Relaxed point defects in Tl3Y3WO12 (R3)

Each is one defect in a periodic cell, named by the atoms that it adds and removes. Nearby atoms may have rearranged, and its site needn't be the most stable one. Unless it was free, the lattice is the bulk crystal's, which may come from another functional.

One O vacancy (O71Tl18W6Y18), relaxed in r2SCAN:
113
Lattice="0 11.276 3.1531 -9.7653 28.1899 3.1531 -9.7653 11.276 12.6124" pbc="T T T"
O -3.933 12.273 2.446
O -2.031 5.668 2.467
Tl -2.648 13.786 3
Tl -5.72 16.133 3
Tl -7.524 22.258 3.025
W -4.792 19.746 3.234
W -9.757 28.173 3.225
Y -3.293 10.271 3.326
O -2.781 8.15 3.7
O -6.193 23.699 3.684
O -4.231 18.246 4.322
O -6.395 19.952 4.329
O -3.844 21.013 4.324
O -9.127 26.725 4.341
O -1.587 11.502 4.365
O -8.794 29.474 4.355
O -3.524 13.513 5.247
O -5.29 15.635 5.321
O -6.148 12.944 5.352
O -8.215 22.145 5.359
O -3.96 6.636 5.592
O -3.805 10.191 5.633
O -6.929 25.447 5.619
O -8.709 31.968 5.608
Tl -5.781 10.555 6.15
Tl -7.551 16.62 6.142
Tl -6.237 23.591 6.196
Tl -10.65 35.752 6.165
Tl -11.128 31.762 6.286
W -4.929 14.084 6.367
Y -4.056 17.425 6.449
Y -7.255 20.183 6.434
W -9.776 22.564 6.389
Y -7.961 30.016 6.375
Y -8.986 25.922 6.468
O -6.231 18.065 6.775
O -5.668 21.69 6.829
O -11.114 26.529 6.829
O -7.631 27.867 6.827
O -4.295 12.604 7.48
O -6.536 14.293 7.459
O -3.966 15.324 7.481
O -9.151 21.056 7.471
O -8.856 23.853 7.511
O -8.215 16.501 8.479
O -10.153 35.392 8.477
O -8.774 30 8.555
O -10.955 32.745 8.583
O -6.927 19.823 8.737
O -11.758 28.374 8.689
O -8.859 26.411 8.761
Tl -7.523 10.982 9.313
Tl -6.268 17.953 9.298
Tl -11.163 26.461 9.306
Tl -12.416 36.325 9.31
Tl -10.602 30.312 9.455
Y -7.243 14.544 9.609
W -9.761 16.908 9.55
Y -8.975 20.291 9.626
Y -8.248 24.378 9.631
Y -13.093 32.847 9.641
Y -12.224 39.892 9.585
O -5.684 16.084 9.99
O -11.082 20.903 9.986
O -7.696 22.243 9.998
O -10.595 24.586 10.021
O -12.553 30.719 10.019
O -9.146 15.435 10.611
O -8.795 18.203 10.626
O -11.382 34.087 10.658
O -10.918 27.132 11.607
O -10.147 29.784 11.638
O -15.799 35.553 11.627
O -13.114 36.232 11.622
O -15.055 38.225 11.633
O -8.818 20.745 11.933
O -11.791 22.639 11.932
O -8.679 24.264 11.936
O -13.703 29.215 11.926
O -13.56 32.741 11.93
Tl -11.115 20.77 12.482
Tl -10.626 24.622 12.483
Tl -12.42 30.727 12.497
Tl -15.512 33.077 12.476
W -14.654 36.66 12.668
Y -8.981 14.641 12.794
Y -8.19 18.74 12.782
Y -13.072 27.204 12.761
Y -12.128 34.299 12.778
Y -13.846 40.037 12.769
O -11.078 15.237 13.039
O -10.536 18.892 13.142
O -12.539 25.075 13.123
O -15.957 40.622 13.134
O -13.642 37.958 13.748
O -11.345 28.4 13.778
O -14.023 35.196 13.783
O -16.232 36.866 13.786
O -10.917 21.449 14.822
O -10.136 24.1 14.804
O -15.717 29.884 14.781
O -13.037 30.576 14.803
O -14.986 32.562 14.791
O -17.98 39.031 14.802
O -13.54 27.089 15.058
O -16.692 42.367 15.068
Tl -16.009 40.499 15.607
Y -13.848 34.389 15.921
Y -17.016 37.086 15.934
Y -12.086 28.587 15.976
O -15.432 38.619 16.276
O -17.424 44.802 16.268
O -18.424 46.812 18.228
